Relaxed structures from a DFT study of Zr on Ti's site in TiSi2 (Fddd)

They can include metastable forms and reference structures, such as a clean host or a free molecule. Learned potentials proposed many of the starting structures, and made any amorphous part.

A periodic cell (Si64Ti31Zr), relaxed in PBEsol:
96
Lattice="0 8.1787 -8.4994 0 -8.1787 -8.4994 -9.5211 8.1787 0" pbc="T T T"
Si -1.191 -0.694 -14.876
Ti -1.191 2.047 -14.876
Si -3.573 3.381 -14.876
Si -5.946 4.803 -14.877
Ti -8.33 6.146 -14.877
Si -8.331 8.891 -14.876
Si -2.379 -1.334 -12.75
Si -2.38 1.34 -12.758
Si -4.763 2.757 -12.755
Si -0.002 2.753 -12.758
Ti -2.384 4.088 -12.754
Si -9.515 5.434 -12.752
Ti -9.52 8.184 -12.754
Si -7.14 9.515 -12.755
Ti -4.758 0.001 -12.749
Ti -7.132 4.101 -12.745
Si -4.761 5.425 -12.75
Si -7.143 6.847 -12.75
Ti -4.772 8.171 -12.745
Si -1.196 -4.796 -10.614
Ti -1.189 -2.043 -10.626
Si -3.57 -0.71 -10.625
Si -5.952 0.706 -10.626
Si -1.196 0.71 -10.638
Ti -8.325 2.041 -10.609
Ti -3.579 2.041 -10.643
Si -5.952 3.378 -10.626
Si -1.186 3.383 -10.638
Si -8.331 4.797 -10.621
Si -3.572 4.798 -10.631
Ti -5.952 6.136 -10.626
Ti -1.194 6.136 -10.626
Si -8.331 7.474 -10.631
Si -3.572 7.474 -10.621
Si -5.952 8.894 -10.626
Ti -8.324 10.23 -10.643
Si -8.334 12.982 -10.625
Si -2.416 2.784 -8.557
Si -9.488 9.487 -8.557
Si -0.002 -6.838 -8.494
Si -2.38 -5.426 -8.494
Si -2.379 -2.752 -8.502
Si -4.762 -1.332 -8.5
Ti -7.145 0 -8.503
Ti -2.381 0.001 -8.503
Si -4.767 1.344 -8.505
Si -7.14 2.756 -8.497
Ti -9.52 4.088 -8.498
Ti -4.772 4.101 -8.507
Ti -0.001 4.092 -8.503
Si -7.143 5.425 -8.502
Si -2.389 5.434 -8.5
Si -9.515 6.838 -8.5
Si -4.761 6.847 -8.502
Si -0.003 6.845 -8.502
Ti -7.132 8.171 -8.507
Ti -2.384 8.184 -8.498
Si -4.763 9.515 -8.497
Si -7.137 10.927 -8.505
Si -7.142 13.603 -8.5
Si -1.191 -3.392 -6.376
Ti -3.574 -2.053 -6.377
Si -1.191 -0.766 -6.376
Si -5.958 -0.71 -6.378
Si -3.614 0.687 -6.377
Ti -5.961 2.047 -6.376
Zr -1.191 2.046 -6.376
Si -8.331 3.381 -6.375
Si -3.614 3.406 -6.375
Si -5.958 4.803 -6.375
Si -1.191 4.859 -6.376
Ti -8.33 6.126 -6.375
Ti -3.574 6.146 -6.375
Si -5.946 7.469 -6.375
Si -8.29 8.866 -6.375
Si -3.573 8.891 -6.375
Ti -5.943 10.225 -6.376
Si -8.29 11.584 -6.377
Si -0.003 -2.752 -4.251
Si -2.389 -1.341 -4.252
Si -4.762 5.425 -4.252
Si -7.141 6.847 -4.252
Ti -0.001 0.001 -4.249
Si -2.416 1.309 -4.195
Si -4.767 2.748 -4.247
Ti -7.145 4.092 -4.249
Ti -2.381 4.092 -4.25
Si -7.137 9.523 -4.247
Si -9.488 10.963 -4.195
Si -1.186 0.71 -2.114
Ti -3.579 2.052 -2.109
Si -5.952 3.387 -2.126
Si -3.57 4.803 -2.128
Ti -5.952 6.136 -2.126
Si -8.334 7.469 -2.128
Ti -4.758 4.092 -0.004
